Relaxed structures from a DFT study of hexafluorobutadiene adsorbed on fluorinated monoclinic ZrO2(-111), with 18.0 F per nm²

They can include metastable forms and reference structures, such as a clean host or a free molecule. Learned potentials proposed many of the starting structures, and made any amorphous part.

A slab (C4F54O48Zr36), relaxed in r2SCAN+rVV10 with the first 48 atoms held:
142
Lattice="11.9703 0 0 -4.9808 11.1149 0 0 0 32" pbc="T T F"
F 9.416 1.998 5.005
F 3.769 5.708 5.004
F -1.879 9.416 5
F 6.556 1.361 5.582
F 0.907 5.067 5.582
F 7.224 8.771 5.582
F 2.499 2.95 5.812
F 8.819 6.657 5.812
F 3.168 10.36 5.813
F -0.054 2.424 5.918
F 6.268 6.127 5.92
F 0.618 9.832 5.919
F 1.662 0.015 6.116
F 7.983 3.722 6.116
F 2.332 7.427 6.116
F 10.669 0.321 6.457
F 5.018 4.027 6.457
F -0.633 7.733 6.457
Zr 9.733 2.516 6.792
Zr 4.082 6.221 6.792
Zr -1.568 9.925 6.79
O 4.276 0.652 6.855
O -1.375 4.358 6.854
O 4.945 8.062 6.856
Zr 6.382 0.217 7.083
Zr 0.731 3.923 7.081
Zr 7.05 7.628 7.082
Zr 3.832 2.529 7.253
Zr -1.818 6.235 7.253
Zr 4.502 9.94 7.253
F 8.421 0.907 7.529
F 2.77 4.612 7.528
F -2.88 8.319 7.529
Zr 0.495 0.382 7.725
Zr 6.815 4.087 7.724
Zr 1.165 7.793 7.724
F 1.828 2.098 7.913
F 8.149 5.802 7.914
F 2.499 9.507 7.915
O 5.924 2.207 7.965
O 0.273 5.912 7.965
O 6.593 9.617 7.966
O -0.662 2.122 8.224
O 5.658 5.827 8.225
O 0.008 9.533 8.225
O 8.57 3.279 8.473
O 2.92 6.984 8.473
O -2.73 10.69 8.473
O 3.852 2.961 9.197
O -1.798 6.673 9.196
O 4.522 10.374 9.207
O 6.661 0.243 9.524
O 1.005 3.945 9.509
O 7.322 7.657 9.514
O 0.222 0.288 9.841
O 6.544 3.99 9.839
O 0.893 7.699 9.838
Zr 5.558 2.019 10.127
Zr -0.093 5.724 10.123
Zr 6.223 9.433 10.138
O 4.252 0.462 10.314
Zr -0.285 2.362 10.336
O -1.401 4.167 10.297
Zr 6.035 6.068 10.333
O 4.921 7.872 10.314
Zr 0.388 9.773 10.34
Zr 8.609 3.543 10.54
Zr 2.955 7.244 10.541
Zr -2.694 10.951 10.544
O 9.721 1.736 10.567
O 4.068 5.441 10.555
O -1.577 9.148 10.567
Zr 2.769 3.883 10.745
Zr -2.88 7.588 10.744
Zr 8.428 0.172 10.767
O 1.779 1.908 11.031
O 8.094 5.616 11.025
O 2.45 9.312 11.036
O 7.324 1.956 11.384
O 1.667 5.662 11.366
O -3.978 9.369 11.371
O 4.476 2.943 11.674
O -1.174 6.633 11.677
O 5.142 10.338 11.717
O -0.248 2.645 12.399
O 6.056 6.31 12.401
O 0.426 10.035 12.41
O 8.99 3.809 12.646
O 2.659 0.083 12.661
O 3.334 7.479 12.651
F 0.171 0.121 12.941
O 2.398 3.696 12.898
O -3.248 7.393 12.89
O 3.067 11.087 12.918
F 6.499 3.804 12.966
F 0.846 7.505 12.963
Zr 1.507 1.823 13.141
Zr 7.828 5.527 13.139
Zr 2.183 9.219 13.146
F 5.527 1.293 13.334
F 6.233 8.661 13.349
F -0.102 4.988 13.359
Zr 4.486 3.366 13.623
Zr -1.16 7.064 13.623
Zr 5.18 10.775 13.674
Zr 7.59 1.975 13.756
Zr 1.943 5.679 13.787
Zr -3.688 9.383 13.784
O 9.694 1.548 13.953
O 4.045 5.247 14.017
O -1.577 8.949 13.983
Zr -1.42 3.389 14.092
Zr 4.906 7.083 14.09
Zr -0.738 10.798 14.103
F 3.288 1.879 14.431
F -2.357 5.577 14.433
F 3.987 9.249 14.418
F 0.324 2.153 14.751
F 6.665 5.893 14.755
F 1.016 9.566 14.767
F 8.393 3.439 14.957
F 2.735 7.168 14.958
F 6.649 10.296 15.006
F -2.847 10.843 14.985
F 5.809 2.966 15.065
F 0.182 6.652 15.067
F 7.317 0.834 15.239
F 1.767 4.523 15.283
F 8.161 8.198 15.272
F 4.593 0.199 15.887
F -1.095 3.884 15.885
F 5.213 7.585 15.898
F 9.614 0.068 16.277
C 4.16 10.414 17.329
F 2.171 8.331 17.352
F 6.303 9.533 17.603
C 1.891 9.563 17.692
C 2.777 10.561 17.665
C 5.055 9.643 17.947
F 7.338 0.677 18.017
F 0.658 9.695 18.092
F 4.756 8.896 18.975

A slab (C4F54O48Zr36), relaxed in r2SCAN+rVV10 with the first 48 atoms held:
142
Lattice="11.9703 0 0 -4.9808 11.1149 0 0 0 32" pbc="T T F"
F 9.416 1.998 5.005
F 3.769 5.708 5.004
F -1.879 9.416 5
F 6.556 1.361 5.582
F 0.907 5.067 5.582
F 7.224 8.771 5.582
F 2.499 2.95 5.812
F 8.819 6.657 5.812
F 3.168 10.36 5.813
F -0.054 2.424 5.918
F 6.268 6.127 5.92
F 0.618 9.832 5.919
F 1.662 0.015 6.116
F 7.983 3.722 6.116
F 2.332 7.427 6.116
F 10.669 0.321 6.457
F 5.018 4.027 6.457
F -0.633 7.733 6.457
Zr 9.733 2.516 6.792
Zr 4.082 6.221 6.792
Zr -1.568 9.925 6.79
O 4.276 0.652 6.855
O -1.375 4.358 6.854
O 4.945 8.062 6.856
Zr 6.382 0.217 7.083
Zr 0.731 3.923 7.081
Zr 7.05 7.628 7.082
Zr 3.832 2.529 7.253
Zr -1.818 6.235 7.253
Zr 4.502 9.94 7.253
F 8.421 0.907 7.529
F 2.77 4.612 7.528
F -2.88 8.319 7.529
Zr 0.495 0.382 7.725
Zr 6.815 4.087 7.724
Zr 1.165 7.793 7.724
F 1.828 2.098 7.913
F 8.149 5.802 7.914
F 2.499 9.507 7.915
O 5.924 2.207 7.965
O 0.273 5.912 7.965
O 6.593 9.617 7.966
O -0.662 2.122 8.224
O 5.658 5.827 8.225
O 0.008 9.533 8.225
O 8.57 3.279 8.473
O 2.92 6.984 8.473
O -2.73 10.69 8.473
O 3.852 2.962 9.198
O -1.798 6.673 9.196
O 4.522 10.372 9.207
O 6.662 0.244 9.524
O 1.005 3.946 9.51
O 7.322 7.657 9.514
O 0.222 0.288 9.842
O 6.544 3.989 9.839
O 0.893 7.699 9.838
Zr 5.556 2.02 10.128
Zr -0.093 5.725 10.124
Zr 6.225 9.432 10.138
O 4.252 0.462 10.311
Zr -0.284 2.363 10.336
O -1.401 4.167 10.299
Zr 6.035 6.068 10.331
O 4.921 7.872 10.32
Zr 0.388 9.773 10.339
Zr 8.61 3.543 10.539
Zr 2.954 7.243 10.542
Zr -2.693 10.951 10.545
O 9.721 1.736 10.564
O 4.068 5.441 10.556
O -1.577 9.148 10.565
Zr 2.768 3.884 10.748
Zr -2.879 7.589 10.746
Zr 8.429 0.171 10.765
O 1.78 1.908 11.032
O 8.094 5.616 11.022
O 2.451 9.31 11.036
O 7.325 1.956 11.386
O 1.667 5.663 11.366
O -3.977 9.37 11.371
O 4.475 2.944 11.676
O -1.174 6.633 11.68
O 5.147 10.34 11.716
O -0.246 2.643 12.398
O 6.057 6.307 12.4
O 0.422 10.034 12.404
O 8.988 3.808 12.646
O 2.662 0.088 12.661
O 3.326 7.476 12.663
O 2.398 3.698 12.902
O -3.249 7.392 12.891
O 3.066 11.085 12.908
F 0.174 0.115 12.959
F 6.499 3.801 12.969
F 0.843 7.504 12.971
Zr 1.508 1.824 13.142
Zr 7.83 5.525 13.137
Zr 2.178 9.222 13.146
F 5.526 1.29 13.334
F 6.231 8.661 13.343
F -0.1 4.985 13.364
Zr 4.487 3.365 13.627
Zr -1.161 7.063 13.626
Zr 7.591 1.97 13.744
Zr 5.178 10.772 13.672
Zr 1.944 5.683 13.8
Zr -3.694 9.378 13.795
O 9.695 1.549 13.924
O 4.044 5.245 14.024
O -1.582 8.948 13.986
Zr -1.42 3.387 14.093
Zr 4.911 7.08 14.084
Zr -0.74 10.796 14.106
F 3.287 1.881 14.435
F -2.356 5.571 14.434
F 3.98 9.26 14.427
F 0.322 2.155 14.751
F 6.667 5.875 14.752
F 1.006 9.573 14.757
F 8.398 3.422 14.959
F 2.736 7.167 14.986
F 6.625 10.281 15.023
F -2.856 10.843 14.986
F 5.814 2.953 15.067
F 0.179 6.648 15.072
F 7.332 0.811 15.226
F 1.767 4.523 15.292
F 8.159 8.186 15.274
F 4.588 0.205 15.889
F -1.105 3.87 15.892
F 5.236 7.576 15.88
F 9.695 0.251 16.322
F 1.899 8.954 17.359
C 3.974 10.947 17.413
F 8.107 1.994 17.586
C 3.115 8.681 17.758
C 4.107 9.574 17.789
C 8.21 0.764 18.003
F 3.24 7.444 18.147
F 5.324 9.161 18.193
F 7.484 0.538 19.065

A slab (C4F54O48Zr36), relaxed in r2SCAN+rVV10 with the first 48 atoms held:
142
Lattice="11.9703 0 0 -4.9808 11.1149 0 0 0 32" pbc="T T F"
F 9.416 1.998 5.005
F 3.769 5.708 5.004
F -1.879 9.416 5
F 6.556 1.361 5.582
F 0.907 5.067 5.582
F 7.224 8.771 5.582
F 2.499 2.95 5.812
F 8.819 6.657 5.812
F 3.168 10.36 5.813
F -0.054 2.424 5.918
F 6.268 6.127 5.92
F 0.618 9.832 5.919
F 1.662 0.015 6.116
F 7.983 3.722 6.116
F 2.332 7.427 6.116
F 10.669 0.321 6.457
F 5.018 4.027 6.457
F -0.633 7.733 6.457
Zr 9.733 2.516 6.792
Zr 4.082 6.221 6.792
Zr -1.568 9.925 6.79
O 4.276 0.652 6.855
O -1.375 4.358 6.854
O 4.945 8.062 6.856
Zr 6.382 0.217 7.083
Zr 0.731 3.923 7.081
Zr 7.05 7.628 7.082
Zr 3.832 2.529 7.253
Zr -1.818 6.235 7.253
Zr 4.502 9.94 7.253
F 8.421 0.907 7.529
F 2.77 4.612 7.528
F -2.88 8.319 7.529
Zr 0.495 0.382 7.725
Zr 6.815 4.087 7.724
Zr 1.165 7.793 7.724
F 1.828 2.098 7.913
F 8.149 5.802 7.914
F 2.499 9.507 7.915
O 5.924 2.207 7.965
O 0.273 5.912 7.965
O 6.593 9.617 7.966
O -0.662 2.122 8.224
O 5.658 5.827 8.225
O 0.008 9.533 8.225
O 8.57 3.279 8.473
O 2.92 6.984 8.473
O -2.73 10.69 8.473
O 3.851 2.96 9.198
O -1.796 6.673 9.194
O 4.521 10.374 9.208
O 6.661 0.243 9.526
O 1.006 3.943 9.509
O 7.32 7.659 9.512
O 0.222 0.289 9.841
O 6.543 3.988 9.839
O 0.894 7.7 9.839
Zr 5.557 2.02 10.129
Zr -0.091 5.723 10.123
Zr 6.22 9.434 10.139
O 4.252 0.462 10.317
Zr -0.285 2.363 10.335
O -1.401 4.167 10.294
Zr 6.034 6.068 10.331
O 4.92 7.872 10.321
Zr 0.389 9.773 10.342
Zr 8.609 3.543 10.54
Zr 2.953 7.242 10.543
Zr -2.692 10.952 10.543
O 9.721 1.737 10.566
O 4.067 5.44 10.553
O -1.577 9.148 10.566
Zr 2.77 3.883 10.747
Zr -2.878 7.587 10.738
Zr 8.427 0.173 10.771
O 1.781 1.906 11.035
O 8.09 5.618 11.018
O 2.453 9.31 11.04
O 7.325 1.956 11.386
O 1.667 5.66 11.363
O -3.976 9.372 11.369
O 4.478 2.944 11.677
O -1.172 6.632 11.674
O 5.14 10.342 11.716
O -0.242 2.653 12.398
O 6.052 6.304 12.401
O 0.426 10.039 12.407
O 8.992 3.824 12.643
O 2.65 0.077 12.671
O 3.322 7.464 12.661
F 0.167 0.123 12.948
O 2.4 3.699 12.901
O -3.245 7.391 12.875
O 3.063 11.085 12.925
F 6.502 3.798 12.977
F 0.844 7.507 12.965
Zr 1.506 1.827 13.142
Zr 7.828 5.529 13.135
Zr 2.18 9.218 13.149
F 5.523 1.293 13.346
F 6.237 8.656 13.323
F -0.099 4.991 13.36
Zr 4.484 3.367 13.629
Zr -1.159 7.059 13.621
Zr 5.18 10.778 13.672
Zr 7.587 1.969 13.762
Zr 1.949 5.687 13.797
Zr -3.683 9.376 13.762
O 9.691 1.557 13.907
O 4.048 5.248 14.028
O -1.572 8.946 13.972
Zr -1.421 3.394 14.084
Zr 4.914 7.085 14.09
Zr -0.738 10.795 14.112
F 3.282 1.877 14.435
F -2.361 5.58 14.435
F 3.996 9.238 14.398
F 0.313 2.132 14.753
F 6.663 5.879 14.754
F 1.016 9.58 14.765
F 8.405 3.427 14.961
F 2.749 7.165 14.987
F 6.651 10.257 15.001
F -2.854 10.821 15.002
F 5.796 2.973 15.079
F 0.188 6.651 15.065
F 8.178 8.17 15.239
F 7.315 0.849 15.259
F 1.771 4.519 15.285
F 4.569 0.192 15.901
F -1.086 3.889 15.874
F 5.272 7.625 15.878
F 9.598 0.132 16.139
C 5.197 10.756 17.304
F 3.489 9.182 17.361
C 11.365 0.309 17.734
F -4.164 9.58 17.651
C 4.554 9.735 17.866
C -4.395 10.843 17.887
F -0.704 1.635 17.966
F 1.646 0.355 18.317
F 4.931 9.174 18.981

A slab (C4F54O48Zr36), relaxed in r2SCAN+rVV10 with the first 48 atoms held:
142
Lattice="11.9703 0 0 -4.9808 11.1149 0 0 0 32" pbc="T T F"
F 9.416 1.998 5.005
F 3.769 5.708 5.004
F -1.879 9.416 5
F 6.556 1.361 5.582
F 0.907 5.067 5.582
F 7.224 8.771 5.582
F 2.499 2.95 5.812
F 8.819 6.657 5.812
F 3.168 10.36 5.813
F -0.054 2.424 5.918
F 6.268 6.127 5.92
F 0.618 9.832 5.919
F 1.662 0.015 6.116
F 7.983 3.722 6.116
F 2.332 7.427 6.116
F 10.669 0.321 6.457
F 5.018 4.027 6.457
F -0.633 7.733 6.457
Zr 9.733 2.516 6.792
Zr 4.082 6.221 6.792
Zr -1.568 9.925 6.79
O 4.276 0.652 6.855
O -1.375 4.358 6.854
O 4.945 8.062 6.856
Zr 6.382 0.217 7.083
Zr 0.731 3.923 7.081
Zr 7.05 7.628 7.082
Zr 3.832 2.529 7.253
Zr -1.818 6.235 7.253
Zr 4.502 9.94 7.253
F 8.421 0.907 7.529
F 2.77 4.612 7.528
F -2.88 8.319 7.529
Zr 0.495 0.382 7.725
Zr 6.815 4.087 7.724
Zr 1.165 7.793 7.724
F 1.828 2.098 7.913
F 8.149 5.802 7.914
F 2.499 9.507 7.915
O 5.924 2.207 7.965
O 0.273 5.912 7.965
O 6.593 9.617 7.966
O -0.662 2.122 8.224
O 5.658 5.827 8.225
O 0.008 9.533 8.225
O 8.57 3.279 8.473
O 2.92 6.984 8.473
O -2.73 10.69 8.473
O 3.852 2.96 9.198
O -1.797 6.674 9.194
O 4.521 10.374 9.208
O 6.662 0.242 9.527
O 1.005 3.944 9.509
O 7.321 7.658 9.512
O 0.222 0.289 9.841
O 6.544 3.989 9.84
O 0.894 7.7 9.839
Zr 5.558 2.02 10.13
Zr -0.093 5.723 10.123
Zr 6.221 9.434 10.138
O 4.252 0.463 10.316
Zr -0.285 2.363 10.335
O -1.402 4.166 10.293
Zr 6.034 6.068 10.331
O 4.921 7.872 10.32
Zr 0.39 9.773 10.344
Zr 8.609 3.542 10.54
Zr 2.953 7.243 10.542
Zr -2.692 10.952 10.543
O 9.721 1.736 10.568
O 4.067 5.441 10.552
O -1.576 9.148 10.568
Zr 2.77 3.883 10.746
Zr -2.878 7.587 10.74
Zr 8.427 0.171 10.773
O 1.781 1.907 11.033
O 8.092 5.618 11.02
O 2.454 9.31 11.042
O 7.325 1.954 11.388
O 1.665 5.661 11.364
O -3.976 9.371 11.369
O 4.479 2.945 11.677
O -1.176 6.63 11.674
O 5.142 10.34 11.718
O -0.244 2.651 12.398
O 6.051 6.299 12.401
O 0.43 10.042 12.408
O 8.993 3.821 12.643
O 2.652 0.079 12.667
O 3.325 7.462 12.655
F 0.17 0.124 12.944
O 2.4 3.7 12.899
O -3.248 7.392 12.883
O 3.066 11.084 12.931
F 6.502 3.799 12.98
F 0.84 7.509 12.961
Zr 1.508 1.828 13.141
Zr 7.828 5.528 13.136
Zr 2.18 9.215 13.153
F 5.525 1.296 13.348
F 6.245 8.653 13.337
F -0.102 4.991 13.358
Zr 4.483 3.372 13.629
Zr -1.163 7.061 13.621
Zr 5.185 10.781 13.673
Zr 7.587 1.97 13.765
Zr 1.944 5.689 13.79
Zr -3.678 9.383 13.764
O 9.691 1.557 13.924
O 4.043 5.253 14.032
O -1.57 8.95 13.968
Zr -1.42 3.394 14.087
Zr 4.91 7.086 14.087
Zr -0.736 10.799 14.113
F 3.285 1.88 14.432
F -2.36 5.578 14.436
F 4.009 9.232 14.391
F 0.316 2.141 14.75
F 6.671 5.904 14.755
F 1.015 9.582 14.766
F 8.396 3.436 14.958
F 2.72 7.186 14.965
F 6.659 10.269 15.002
F -2.845 10.831 14.994
F 5.791 2.979 15.082
F 0.178 6.652 15.065
F 7.314 0.854 15.266
F 1.765 4.527 15.282
F 8.188 8.2 15.262
F 4.576 0.198 15.899
F -1.096 3.879 15.882
F 5.209 7.584 15.899
F 9.608 0.101 16.149
F 3.023 9.29 17.05
C 4.985 10.514 17.294
C 4.112 9.595 17.699
F 7.127 8.701 17.931
C 6.248 10.858 17.865
F 11.451 1.051 18.106
C 7.212 9.983 18.16
F -3.637 10.313 18.743
F 4.27 8.881 18.778
